Relaxed structures from a DFT study of an adlayer of atomic H on Al-terminated Al3Ti(110)

They can include metastable forms and reference structures, such as a clean host or a free molecule. Learned potentials proposed many of the starting structures, and made any amorphous part.

A slab (Al66HTi18), relaxed in rev-vdW-DF2 with the first 48 atoms held:
85
Lattice="10.842 0 0 -2.7105 12.9145 0 0 0 22.5" pbc="T T F"
Al 1.355 2.152 6
Al 4.066 2.152 6
Al 6.776 2.152 6
Al 9.487 2.152 6
Al -1.355 6.457 6
Al 1.355 6.457 6
Al 4.066 6.457 6
Al 6.776 6.457 6
Al -1.355 10.762 6
Al 1.355 10.762 6
Al 4.066 10.762 6
Al 6.776 10.762 6
Al 0 0 7.355
Ti 2.711 0 7.355
Al 5.421 0 7.355
Ti 8.132 0 7.355
Ti 0 4.305 7.355
Al 2.71 4.305 7.355
Ti 5.421 4.305 7.355
Al 8.132 4.305 7.355
Al 0 8.61 7.355
Ti 2.711 8.61 7.355
Al 5.421 8.61 7.355
Ti 8.131 8.61 7.355
Al 1.355 2.152 8.71
Al 4.066 2.152 8.71
Al 6.776 2.152 8.71
Al 9.487 2.152 8.71
Al -1.355 6.457 8.71
Al 1.355 6.457 8.71
Al 4.066 6.457 8.71
Al 6.776 6.457 8.71
Al -1.355 10.762 8.71
Al 1.355 10.762 8.71
Al 4.066 10.762 8.71
Al 6.776 10.762 8.71
Ti 0 0 10.066
Al 2.711 0 10.066
Ti 5.421 0 10.066
Al 8.132 0 10.066
Al 0 4.305 10.066
Ti 2.71 4.305 10.066
Al 5.421 4.305 10.066
Ti 8.132 4.305 10.066
Ti 0 8.61 10.066
Al 2.711 8.61 10.066
Ti 5.421 8.61 10.066
Al 8.131 8.61 10.066
Al 9.492 2.149 11.414
Al 1.363 2.152 11.388
Al 4.057 2.152 11.389
Al 6.77 2.151 11.414
Al -1.356 6.46 11.406
Al 1.355 6.459 11.406
Al 4.064 6.46 11.405
Al 6.776 6.459 11.406
Al -1.355 10.759 11.41
Al 1.353 10.761 11.408
Al 4.063 10.762 11.408
Al 6.778 10.761 11.409
Ti 2.71 0.024 12.831
Ti 0 4.309 12.79
Ti 5.42 4.311 12.79
Ti 2.709 8.611 12.781
Ti 8.132 8.609 12.783
Ti 5.42 12.901 12.781
Al 2.724 12.889 12.942
Al 8.117 12.887 12.939
Al 2.71 4.286 12.975
Al 8.131 4.308 12.97
Al 0.001 8.609 12.962
Al 5.419 8.606 12.962
Al 1.254 2.172 13.997
Al 4.169 2.174 13.997
Al 6.809 2.128 14.066
Al 9.454 2.128 14.065
Al -1.354 6.46 14.06
Al 1.36 6.46 14.057
Al 4.06 6.458 14.057
Al 6.777 6.46 14.06
Al -1.358 10.753 14.064
Al 1.358 10.755 14.063
Al 4.066 10.753 14.065
Al 6.776 10.75 14.067
H 2.71 1.128 14.502

A slab (Al66HTi18), relaxed in rev-vdW-DF2 with the first 48 atoms held:
85
Lattice="10.842 0 0 -2.7105 12.9145 0 0 0 22.5" pbc="T T F"
Al 1.355 2.152 6
Al 4.066 2.152 6
Al 6.776 2.152 6
Al 9.487 2.152 6
Al -1.355 6.457 6
Al 1.355 6.457 6
Al 4.066 6.457 6
Al 6.776 6.457 6
Al -1.355 10.762 6
Al 1.355 10.762 6
Al 4.066 10.762 6
Al 6.776 10.762 6
Al 0 0 7.355
Ti 2.711 0 7.355
Al 5.421 0 7.355
Ti 8.132 0 7.355
Ti 0 4.305 7.355
Al 2.71 4.305 7.355
Ti 5.421 4.305 7.355
Al 8.132 4.305 7.355
Al 0 8.61 7.355
Ti 2.711 8.61 7.355
Al 5.421 8.61 7.355
Ti 8.131 8.61 7.355
Al 1.355 2.152 8.71
Al 4.066 2.152 8.71
Al 6.776 2.152 8.71
Al 9.487 2.152 8.71
Al -1.355 6.457 8.71
Al 1.355 6.457 8.71
Al 4.066 6.457 8.71
Al 6.776 6.457 8.71
Al -1.355 10.762 8.71
Al 1.355 10.762 8.71
Al 4.066 10.762 8.71
Al 6.776 10.762 8.71
Ti 0 0 10.066
Al 2.711 0 10.066
Ti 5.421 0 10.066
Al 8.132 0 10.066
Al 0 4.305 10.066
Ti 2.71 4.305 10.066
Al 5.421 4.305 10.066
Ti 8.132 4.305 10.066
Ti 0 8.61 10.066
Al 2.711 8.61 10.066
Ti 5.421 8.61 10.066
Al 8.131 8.61 10.066
Al 4.067 2.15 11.406
Al 6.776 2.145 11.406
Al 9.491 2.147 11.4
Al 1.358 2.154 11.407
Al -1.343 6.478 11.404
Al 1.367 6.455 11.409
Al 4.074 6.459 11.408
Al 6.784 6.463 11.411
Al -1.358 10.764 11.407
Al 1.353 10.758 11.408
Al 4.067 10.759 11.406
Al 6.776 10.765 11.406
Ti 8.123 0.015 12.79
Ti 0.005 4.307 12.792
Ti 5.461 4.291 12.826
Al 8.186 4.365 12.849
Ti 2.711 8.611 12.785
Ti 8.132 8.623 12.78
Ti -0.012 12.909 12.778
Al 2.682 12.868 12.924
Al 10.833 0.007 12.959
Al 2.724 4.301 12.972
Al 0.001 8.616 12.961
Al 5.417 8.635 12.951
Al 9.484 2.165 14.049
Al 6.741 2.045 14.083
Al 4.037 2.101 14.055
Al 1.348 2.151 14.062
H 6.82 3.894 14.08
Al -1.358 6.467 14.064
Al 1.359 6.461 14.062
Al 4.074 6.464 14.059
Al 6.781 6.534 14.063
Al -1.362 10.767 14.06
Al 1.347 10.755 14.068
Al 4.061 10.765 14.066
Al 6.771 10.776 14.062

A slab (Al66HTi18), relaxed in rev-vdW-DF2 with the first 48 atoms held:
85
Lattice="10.842 0 0 -2.7105 12.9145 0 0 0 22.5" pbc="T T F"
Al 1.355 2.152 6
Al 4.066 2.152 6
Al 6.776 2.152 6
Al 9.487 2.152 6
Al -1.355 6.457 6
Al 1.355 6.457 6
Al 4.066 6.457 6
Al 6.776 6.457 6
Al -1.355 10.762 6
Al 1.355 10.762 6
Al 4.066 10.762 6
Al 6.776 10.762 6
Al 0 0 7.355
Ti 2.711 0 7.355
Al 5.421 0 7.355
Ti 8.132 0 7.355
Ti 0 4.305 7.355
Al 2.71 4.305 7.355
Ti 5.421 4.305 7.355
Al 8.132 4.305 7.355
Al 0 8.61 7.355
Ti 2.711 8.61 7.355
Al 5.421 8.61 7.355
Ti 8.131 8.61 7.355
Al 1.355 2.152 8.71
Al 4.066 2.152 8.71
Al 6.776 2.152 8.71
Al 9.487 2.152 8.71
Al -1.355 6.457 8.71
Al 1.355 6.457 8.71
Al 4.066 6.457 8.71
Al 6.776 6.457 8.71
Al -1.355 10.762 8.71
Al 1.355 10.762 8.71
Al 4.066 10.762 8.71
Al 6.776 10.762 8.71
Ti 0 0 10.066
Al 2.711 0 10.066
Ti 5.421 0 10.066
Al 8.132 0 10.066
Al 0 4.305 10.066
Ti 2.71 4.305 10.066
Al 5.421 4.305 10.066
Ti 8.132 4.305 10.066
Ti 0 8.61 10.066
Al 2.711 8.61 10.066
Ti 5.421 8.61 10.066
Al 8.131 8.61 10.066
Al 1.354 2.15 11.403
Al 4.068 2.151 11.403
Al 6.776 2.152 11.405
Al 9.486 2.152 11.406
Al -1.351 6.457 11.415
Al 1.368 6.451 11.419
Al 4.052 6.451 11.418
Al 6.771 6.457 11.417
Al -1.358 10.765 11.411
Al 1.355 10.765 11.402
Al 4.066 10.765 11.403
Al 6.779 10.764 11.411
Ti 2.71 8.657 12.735
Ti 2.71 0.008 12.785
Ti 8.133 0.003 12.78
Ti 0 4.296 12.778
Ti 5.421 4.295 12.777
Ti 8.131 8.61 12.786
Al 2.71 4.283 12.883
Al 5.421 0.005 12.959
Al 8.131 4.298 12.959
Al 0.011 8.613 12.987
Al 5.41 8.614 12.986
Al -2.71 12.913 12.964
Al 1.355 2.16 14.058
Al 4.063 2.161 14.059
Al 6.777 2.151 14.057
Al 9.489 2.15 14.059
Al 1.323 6.409 14.076
Al 4.098 6.409 14.072
Al 6.784 6.454 14.07
Al 9.477 6.454 14.069
Al -1.359 10.763 14.066
Al 1.353 10.774 14.057
Al 4.068 10.775 14.057
Al 6.78 10.762 14.065
H 2.713 6.42 15.206

A slab (Al66HTi18), relaxed in rev-vdW-DF2 with the first 48 atoms held:
85
Lattice="10.842 0 0 -2.7105 12.9145 0 0 0 22.5" pbc="T T F"
Al 1.355 2.152 6
Al 4.066 2.152 6
Al 6.776 2.152 6
Al 9.487 2.152 6
Al -1.355 6.457 6
Al 1.355 6.457 6
Al 4.066 6.457 6
Al 6.776 6.457 6
Al -1.355 10.762 6
Al 1.355 10.762 6
Al 4.066 10.762 6
Al 6.776 10.762 6
Al 0 0 7.355
Ti 2.711 0 7.355
Al 5.421 0 7.355
Ti 8.132 0 7.355
Ti 0 4.305 7.355
Al 2.71 4.305 7.355
Ti 5.421 4.305 7.355
Al 8.132 4.305 7.355
Al 0 8.61 7.355
Ti 2.711 8.61 7.355
Al 5.421 8.61 7.355
Ti 8.131 8.61 7.355
Al 1.355 2.152 8.71
Al 4.066 2.152 8.71
Al 6.776 2.152 8.71
Al 9.487 2.152 8.71
Al -1.355 6.457 8.71
Al 1.355 6.457 8.71
Al 4.066 6.457 8.71
Al 6.776 6.457 8.71
Al -1.355 10.762 8.71
Al 1.355 10.762 8.71
Al 4.066 10.762 8.71
Al 6.776 10.762 8.71
Ti 0 0 10.066
Al 2.711 0 10.066
Ti 5.421 0 10.066
Al 8.132 0 10.066
Al 0 4.305 10.066
Ti 2.71 4.305 10.066
Al 5.421 4.305 10.066
Ti 8.132 4.305 10.066
Ti 0 8.61 10.066
Al 2.711 8.61 10.066
Ti 5.421 8.61 10.066
Al 8.131 8.61 10.066
Al 9.498 2.149 11.408
Al 1.362 2.154 11.408
Al 4.072 2.158 11.411
Al 6.789 2.174 11.404
Al 1.356 6.454 11.406
Al 4.065 6.46 11.406
Al 6.773 6.46 11.406
Al 9.484 6.453 11.408
Al -1.355 10.76 11.405
Al 1.355 10.755 11.405
Al 4.071 10.755 11.399
Al 6.779 10.764 11.407
Ti 8.135 0.002 12.792
Al 5.475 0.065 12.845
Ti -0.001 4.305 12.785
Ti 5.42 4.319 12.78
Ti 2.701 8.624 12.79
Ti 8.118 8.605 12.778
Ti 0.039 12.9 12.826
Al -0.03 8.562 12.927
Al 2.705 4.33 12.953
Al 8.131 4.311 12.962
Al 5.411 8.617 12.96
Al -2.699 12.91 12.972
Al 4.06 10.776 14.048
Al 1.362 2.158 14.059
Al 4.068 2.226 14.062
Al 6.772 2.163 14.065
Al 9.49 2.156 14.062
Al 9.477 6.45 14.068
Al 1.349 6.459 14.067
Al 4.058 6.471 14.062
Al 6.768 6.462 14.06
Al -1.386 10.712 14.055
Al 1.317 10.655 14.08
Al 6.767 10.76 14.062
H 1.399 12.505 14.08

A slab (Al66HTi18), relaxed in rev-vdW-DF2 with the first 48 atoms held:
85
Lattice="10.842 0 0 -2.7105 12.9145 0 0 0 22.5" pbc="T T F"
Al 1.355 2.152 6
Al 4.066 2.152 6
Al 6.776 2.152 6
Al 9.487 2.152 6
Al -1.355 6.457 6
Al 1.355 6.457 6
Al 4.066 6.457 6
Al 6.776 6.457 6
Al -1.355 10.762 6
Al 1.355 10.762 6
Al 4.066 10.762 6
Al 6.776 10.762 6
Al 0 0 7.355
Ti 2.711 0 7.355
Al 5.421 0 7.355
Ti 8.132 0 7.355
Ti 0 4.305 7.355
Al 2.71 4.305 7.355
Ti 5.421 4.305 7.355
Al 8.132 4.305 7.355
Al 0 8.61 7.355
Ti 2.711 8.61 7.355
Al 5.421 8.61 7.355
Ti 8.131 8.61 7.355
Al 1.355 2.152 8.71
Al 4.066 2.152 8.71
Al 6.776 2.152 8.71
Al 9.487 2.152 8.71
Al -1.355 6.457 8.71
Al 1.355 6.457 8.71
Al 4.066 6.457 8.71
Al 6.776 6.457 8.71
Al -1.355 10.762 8.71
Al 1.355 10.762 8.71
Al 4.066 10.762 8.71
Al 6.776 10.762 8.71
Ti 0 0 10.066
Al 2.711 0 10.066
Ti 5.421 0 10.066
Al 8.132 0 10.066
Al 0 4.305 10.066
Ti 2.71 4.305 10.066
Al 5.421 4.305 10.066
Ti 8.132 4.305 10.066
Ti 0 8.61 10.066
Al 2.711 8.61 10.066
Ti 5.421 8.61 10.066
Al 8.131 8.61 10.066
Al 6.774 2.148 11.408
Al 9.488 2.149 11.406
Al 1.354 2.155 11.406
Al 4.062 2.155 11.406
Al 9.487 6.449 11.406
Al 1.36 6.451 11.399
Al 4.068 6.459 11.407
Al 6.777 6.455 11.405
Al -1.348 10.767 11.411
Al 1.368 10.783 11.404
Al 4.077 10.759 11.408
Al 6.783 10.764 11.408
Ti 2.71 0.013 12.78
Ti 8.131 0 12.785
Ti -0.009 4.319 12.789
Ti 5.407 4.3 12.778
Ti 2.714 8.612 12.792
Ti 8.17 8.594 12.825
Al 0.054 8.675 12.846
Al 8.102 4.257 12.927
Al -0.005 0.024 12.953
Al 5.421 0.006 12.962
Al 2.7 4.312 12.96
Al 5.432 8.605 12.972
Al 1.349 6.472 14.048
Al 6.767 2.145 14.068
Al 1.348 2.166 14.062
Al 4.057 2.158 14.06
Al 9.481 2.154 14.066
Al 9.449 6.348 14.082
Al 6.745 6.407 14.055
Al 4.056 6.456 14.062
H -1.314 8.198 14.076
Al -1.352 10.835 14.062
Al 1.351 10.772 14.065
Al 4.069 10.765 14.062
Al 6.783 10.768 14.059

A slab (Al66H6Ti18), relaxed in rev-vdW-DF2 with the first 48 atoms held:
90
Lattice="10.842 0 0 -2.7105 12.9145 0 0 0 22.5" pbc="T T F"
Al 1.355 2.152 6
Al 4.066 2.152 6
Al 6.776 2.152 6
Al 9.487 2.152 6
Al -1.355 6.457 6
Al 1.355 6.457 6
Al 4.066 6.457 6
Al 6.776 6.457 6
Al -1.355 10.762 6
Al 1.355 10.762 6
Al 4.066 10.762 6
Al 6.776 10.762 6
Al 0 0 7.355
Ti 2.711 0 7.355
Al 5.421 0 7.355
Ti 8.132 0 7.355
Ti 0 4.305 7.355
Al 2.71 4.305 7.355
Ti 5.421 4.305 7.355
Al 8.132 4.305 7.355
Al 0 8.61 7.355
Ti 2.711 8.61 7.355
Al 5.421 8.61 7.355
Ti 8.131 8.61 7.355
Al 1.355 2.152 8.71
Al 4.066 2.152 8.71
Al 6.776 2.152 8.71
Al 9.487 2.152 8.71
Al -1.355 6.457 8.71
Al 1.355 6.457 8.71
Al 4.066 6.457 8.71
Al 6.776 6.457 8.71
Al -1.355 10.762 8.71
Al 1.355 10.762 8.71
Al 4.066 10.762 8.71
Al 6.776 10.762 8.71
Ti 0 0 10.066
Al 2.711 0 10.066
Ti 5.421 0 10.066
Al 8.132 0 10.066
Al 0 4.305 10.066
Ti 2.71 4.305 10.066
Al 5.421 4.305 10.066
Ti 8.132 4.305 10.066
Ti 0 8.61 10.066
Al 2.711 8.61 10.066
Ti 5.421 8.61 10.066
Al 8.131 8.61 10.066
Al 6.769 2.148 11.413
Al 1.359 2.163 11.394
Al 4.071 2.157 11.409
Al 9.477 2.158 11.4
Al 6.769 6.447 11.394
Al -1.355 6.451 11.403
Al 1.355 6.457 11.411
Al 4.067 6.455 11.402
Al 1.341 10.755 11.443
Al 4.064 10.762 11.423
Al 6.792 10.775 11.447
Al -1.355 10.763 11.477
Ti -0.002 4.252 12.744
Ti 8.115 0.01 12.768
Al 10.826 0.05 12.836
Ti 5.418 4.326 12.837
Al 0.01 8.565 12.788
Ti 2.716 8.613 12.78
Ti 8.126 8.614 12.777
Ti 0.003 12.907 12.772
Al 5.426 0.022 12.947
Al 2.682 4.277 12.977
Al 8.153 4.273 12.975
Al 5.412 8.574 12.973
Al 3.972 6.481 14.011
Al 6.859 6.474 13.997
Al 1.348 2.116 14.054
Al 6.773 2.148 14.069
Al 9.48 2.118 14.071
Al 4.064 2.15 14.06
Al -1.336 6.486 14.075
Al 1.336 6.487 14.092
Al 1.344 10.71 14.134
Al 4.061 10.765 14.075
Al 6.761 10.794 14.129
Al -1.362 10.752 14.22
H 8.214 9.387 14.41
H -0.029 12.111 14.399
H 5.417 5.406 14.513
H -0.042 10.14 15.218
H 8.129 11.386 15.187
H -0.014 6.585 15.281

A slab (Al66H6Ti18), relaxed in rev-vdW-DF2 with the first 48 atoms held:
90
Lattice="10.842 0 0 -2.7105 12.9145 0 0 0 22.5" pbc="T T F"
Al 1.355 2.152 6
Al 4.066 2.152 6
Al 6.776 2.152 6
Al 9.487 2.152 6
Al -1.355 6.457 6
Al 1.355 6.457 6
Al 4.066 6.457 6
Al 6.776 6.457 6
Al -1.355 10.762 6
Al 1.355 10.762 6
Al 4.066 10.762 6
Al 6.776 10.762 6
Al 0 0 7.355
Ti 2.711 0 7.355
Al 5.421 0 7.355
Ti 8.132 0 7.355
Ti 0 4.305 7.355
Al 2.71 4.305 7.355
Ti 5.421 4.305 7.355
Al 8.132 4.305 7.355
Al 0 8.61 7.355
Ti 2.711 8.61 7.355
Al 5.421 8.61 7.355
Ti 8.131 8.61 7.355
Al 1.355 2.152 8.71
Al 4.066 2.152 8.71
Al 6.776 2.152 8.71
Al 9.487 2.152 8.71
Al -1.355 6.457 8.71
Al 1.355 6.457 8.71
Al 4.066 6.457 8.71
Al 6.776 6.457 8.71
Al -1.355 10.762 8.71
Al 1.355 10.762 8.71
Al 4.066 10.762 8.71
Al 6.776 10.762 8.71
Ti 0 0 10.066
Al 2.711 0 10.066
Ti 5.421 0 10.066
Al 8.132 0 10.066
Al 0 4.305 10.066
Ti 2.71 4.305 10.066
Al 5.421 4.305 10.066
Ti 8.132 4.305 10.066
Ti 0 8.61 10.066
Al 2.711 8.61 10.066
Ti 5.421 8.61 10.066
Al 8.131 8.61 10.066
Al 9.492 2.149 11.415
Al 1.378 2.163 11.448
Al 6.764 2.163 11.442
Al 1.337 6.481 11.401
Al 4.057 6.466 11.405
Al 6.759 6.471 11.398
Al 9.474 6.466 11.407
Al 1.327 10.719 11.38
Al -1.378 10.762 11.402
Al 4.059 10.753 11.413
Al 6.767 10.771 11.414
Al 4.076 2.117 11.459
Al 2.65 12.765 12.723
Ti 8.07 0.028 12.825
Ti -0.014 4.342 12.772
Ti 5.408 4.303 12.834
Al 2.667 4.429 12.811
Ti 2.699 8.609 12.79
Ti 8.12 8.621 12.786
Ti -0.014 12.886 12.794
Al 8.158 4.413 12.854
Al 5.424 8.623 12.941
Al 10.807 0.016 13.005
Al -0.017 8.616 12.965
H 6.653 0.269 14.016
H 4.04 3.746 13.969
Al 6.765 6.493 14.05
Al 1.353 10.745 14.04
Al -1.39 10.75 14.046
Al 1.245 2.237 14.111
Al 6.723 2.173 14.146
Al 9.425 2.23 14.068
Al 1.346 6.468 14.073
Al 4.054 6.545 14.065
Al 9.473 6.489 14.071
Al 4.066 10.684 14.086
Al 6.751 10.771 14.072
Al 3.925 1.896 14.219
H 6.194 3.833 14.45
H 2.954 0.427 14.534
H 5.328 1.711 15.244
H 2.586 2.584 15.216

A slab (Al66H6Ti18), relaxed in rev-vdW-DF2 with the first 48 atoms held:
90
Lattice="10.842 0 0 -2.7105 12.9145 0 0 0 22.5" pbc="T T F"
Al 1.355 2.152 6
Al 4.066 2.152 6
Al 6.776 2.152 6
Al 9.487 2.152 6
Al -1.355 6.457 6
Al 1.355 6.457 6
Al 4.066 6.457 6
Al 6.776 6.457 6
Al -1.355 10.762 6
Al 1.355 10.762 6
Al 4.066 10.762 6
Al 6.776 10.762 6
Al 0 0 7.355
Ti 2.711 0 7.355
Al 5.421 0 7.355
Ti 8.132 0 7.355
Ti 0 4.305 7.355
Al 2.71 4.305 7.355
Ti 5.421 4.305 7.355
Al 8.132 4.305 7.355
Al 0 8.61 7.355
Ti 2.711 8.61 7.355
Al 5.421 8.61 7.355
Ti 8.131 8.61 7.355
Al 1.355 2.152 8.71
Al 4.066 2.152 8.71
Al 6.776 2.152 8.71
Al 9.487 2.152 8.71
Al -1.355 6.457 8.71
Al 1.355 6.457 8.71
Al 4.066 6.457 8.71
Al 6.776 6.457 8.71
Al -1.355 10.762 8.71
Al 1.355 10.762 8.71
Al 4.066 10.762 8.71
Al 6.776 10.762 8.71
Ti 0 0 10.066
Al 2.711 0 10.066
Ti 5.421 0 10.066
Al 8.132 0 10.066
Al 0 4.305 10.066
Ti 2.71 4.305 10.066
Al 5.421 4.305 10.066
Ti 8.132 4.305 10.066
Ti 0 8.61 10.066
Al 2.711 8.61 10.066
Ti 5.421 8.61 10.066
Al 8.131 8.61 10.066
Al 9.501 2.133 11.404
Al 1.359 2.169 11.402
Al 4.063 2.172 11.395
Al 6.777 2.151 11.413
Al 1.37 6.445 11.399
Al -1.357 6.464 11.424
Al 4.077 6.455 11.413
Al 6.791 6.46 11.428
Al 1.337 10.742 11.426
Al -1.36 10.768 11.43
Al 4.054 10.761 11.426
Al 6.772 10.768 11.408
Al 8.188 4.258 12.748
Ti 2.706 0.012 12.784
Ti 8.09 0.016 12.831
Ti -0.003 4.338 12.802
Ti 5.446 4.289 12.811
Ti 2.72 8.601 12.771
Ti 8.152 8.609 12.777
Al 0.041 8.65 12.78
Al 2.655 12.875 12.831
Al 10.816 0.044 12.96
Al 2.711 4.319 12.976
Al 5.428 8.628 12.97
Al 4.06 2.14 14.041
H 6.82 4.618 14.003
H 6.724 0.335 14.098
Al 1.345 2.177 14.057
Al 6.794 2.194 14.097
Al 9.496 2.22 14.077
Al 9.408 6.388 14.137
Al 1.327 6.515 14.056
Al 4.017 6.486 14.069
Al -1.356 10.742 14.129
Al 1.355 10.735 14.142
Al 4.064 10.711 14.083
Al 6.765 10.785 14.064
Al 6.684 6.496 14.155
H 8.874 8.059 14.392
H -0.049 12.103 14.387
H -0.033 10.167 15.199
H 7.985 6.052 15.251

A slab (Al66H6Ti18), relaxed in rev-vdW-DF2 with the first 48 atoms held:
90
Lattice="10.842 0 0 -2.7105 12.9145 0 0 0 22.5" pbc="T T F"
Al 1.355 2.152 6
Al 4.066 2.152 6
Al 6.776 2.152 6
Al 9.487 2.152 6
Al -1.355 6.457 6
Al 1.355 6.457 6
Al 4.066 6.457 6
Al 6.776 6.457 6
Al -1.355 10.762 6
Al 1.355 10.762 6
Al 4.066 10.762 6
Al 6.776 10.762 6
Al 0 0 7.355
Ti 2.711 0 7.355
Al 5.421 0 7.355
Ti 8.132 0 7.355
Ti 0 4.305 7.355
Al 2.71 4.305 7.355
Ti 5.421 4.305 7.355
Al 8.132 4.305 7.355
Al 0 8.61 7.355
Ti 2.711 8.61 7.355
Al 5.421 8.61 7.355
Ti 8.131 8.61 7.355
Al 1.355 2.152 8.71
Al 4.066 2.152 8.71
Al 6.776 2.152 8.71
Al 9.487 2.152 8.71
Al -1.355 6.457 8.71
Al 1.355 6.457 8.71
Al 4.066 6.457 8.71
Al 6.776 6.457 8.71
Al -1.355 10.762 8.71
Al 1.355 10.762 8.71
Al 4.066 10.762 8.71
Al 6.776 10.762 8.71
Ti 0 0 10.066
Al 2.711 0 10.066
Ti 5.421 0 10.066
Al 8.132 0 10.066
Al 0 4.305 10.066
Ti 2.71 4.305 10.066
Al 5.421 4.305 10.066
Ti 8.132 4.305 10.066
Ti 0 8.61 10.066
Al 2.711 8.61 10.066
Ti 5.421 8.61 10.066
Al 8.131 8.61 10.066
Al 1.348 2.164 11.408
Al 4.071 2.162 11.409
Al 6.787 2.158 11.443
Al 9.481 2.163 11.442
Al 1.362 6.45 11.399
Al 9.487 6.446 11.393
Al 4.064 6.46 11.403
Al 6.771 6.459 11.4
Al 4.067 10.746 11.415
Al 6.779 10.745 11.415
Al -1.358 10.788 11.434
Al 1.358 10.789 11.433
Al -0.001 8.736 12.676
Ti 2.71 0.025 12.787
Ti 8.134 0.005 12.787
Ti 5.418 4.305 12.766
Al 8.114 4.285 12.816
Ti 0.008 4.35 12.791
Ti 2.674 8.587 12.825
Ti 8.169 8.565 12.833
Al -0.009 0.041 12.929
Al 5.431 0.041 12.915
Al 2.733 4.259 12.923
Al 5.421 8.601 12.987
H -1.216 8.206 13.992
H 1.226 8.219 13.998
Al 1.352 2.167 14.072
Al 4.072 2.154 14.071
Al 1.404 6.343 14.076
Al 9.446 6.317 14.08
Al 4.084 6.411 14.052
Al 6.754 6.385 14.057
Al -1.36 10.83 14.13
Al 1.353 10.829 14.129
Al 4.062 10.779 14.066
Al 6.783 10.772 14.069
Al 6.785 2.198 14.159
Al 9.492 2.201 14.154
H 8.118 0.821 14.397
H 0.009 12.185 14.432
H -0.008 10.161 15.125
H 8.148 2.758 15.221

A slab (Al66H9Ti18), relaxed in rev-vdW-DF2 with the first 48 atoms held:
93
Lattice="10.842 0 0 -2.7105 12.9145 0 0 0 22.5" pbc="T T F"
Al 1.355 2.152 6
Al 4.066 2.152 6
Al 6.776 2.152 6
Al 9.487 2.152 6
Al -1.355 6.457 6
Al 1.355 6.457 6
Al 4.066 6.457 6
Al 6.776 6.457 6
Al -1.355 10.762 6
Al 1.355 10.762 6
Al 4.066 10.762 6
Al 6.776 10.762 6
Al 0 0 7.355
Ti 2.711 0 7.355
Al 5.421 0 7.355
Ti 8.132 0 7.355
Ti 0 4.305 7.355
Al 2.71 4.305 7.355
Ti 5.421 4.305 7.355
Al 8.132 4.305 7.355
Al 0 8.61 7.355
Ti 2.711 8.61 7.355
Al 5.421 8.61 7.355
Ti 8.131 8.61 7.355
Al 1.355 2.152 8.71
Al 4.066 2.152 8.71
Al 6.776 2.152 8.71
Al 9.487 2.152 8.71
Al -1.355 6.457 8.71
Al 1.355 6.457 8.71
Al 4.066 6.457 8.71
Al 6.776 6.457 8.71
Al -1.355 10.762 8.71
Al 1.355 10.762 8.71
Al 4.066 10.762 8.71
Al 6.776 10.762 8.71
Ti 0 0 10.066
Al 2.711 0 10.066
Ti 5.421 0 10.066
Al 8.132 0 10.066
Al 0 4.305 10.066
Ti 2.71 4.305 10.066
Al 5.421 4.305 10.066
Ti 8.132 4.305 10.066
Ti 0 8.61 10.066
Al 2.711 8.61 10.066
Ti 5.421 8.61 10.066
Al 8.131 8.61 10.066
Al 1.379 2.183 11.443
Al 9.461 2.187 11.437
Al -1.357 6.478 11.393
Al 1.354 6.483 11.397
Al 4.071 6.475 11.405
Al 6.758 6.476 11.395
Al -1.354 10.729 11.419
Al 1.323 10.73 11.409
Al 4.071 10.74 11.403
Al 6.778 10.759 11.408
Al 4.075 2.117 11.46
Al 6.755 2.144 11.486
Ti 8.096 0.01 12.824
Ti 5.42 4.295 12.837
Ti 0.011 4.391 12.762
Al 2.689 4.458 12.817
Al 8.166 4.468 12.796
Al 0.018 8.58 12.833
Ti 2.717 8.608 12.782
Ti 8.132 8.62 12.786
Al 2.68 12.764 12.753
Ti -0.044 12.904 12.774
Al 10.78 0.089 12.942
Al 5.427 8.647 12.952
H 4.076 3.706 13.991
H -1.327 12.32 14.033
Al 1.263 2.33 14.102
Al 9.493 2.285 14.1
Al -1.352 6.506 14.075
Al 1.367 6.498 14.078
Al 4.077 6.544 14.067
Al 6.773 6.501 14.052
Al 1.363 10.683 14.096
Al 4.051 10.75 14.065
Al 6.756 10.769 14.062
Al 3.927 1.872 14.212
Al 6.762 2.054 14.209
Al -1.356 10.534 14.185
H 6.245 3.725 14.385
H 3.171 0.28 14.508
H 7.617 0.528 14.521
H 5.324 1.644 15.241
H 2.599 2.532 15.236
H 8.18 2.675 15.181
H 0.024 10.497 15.308
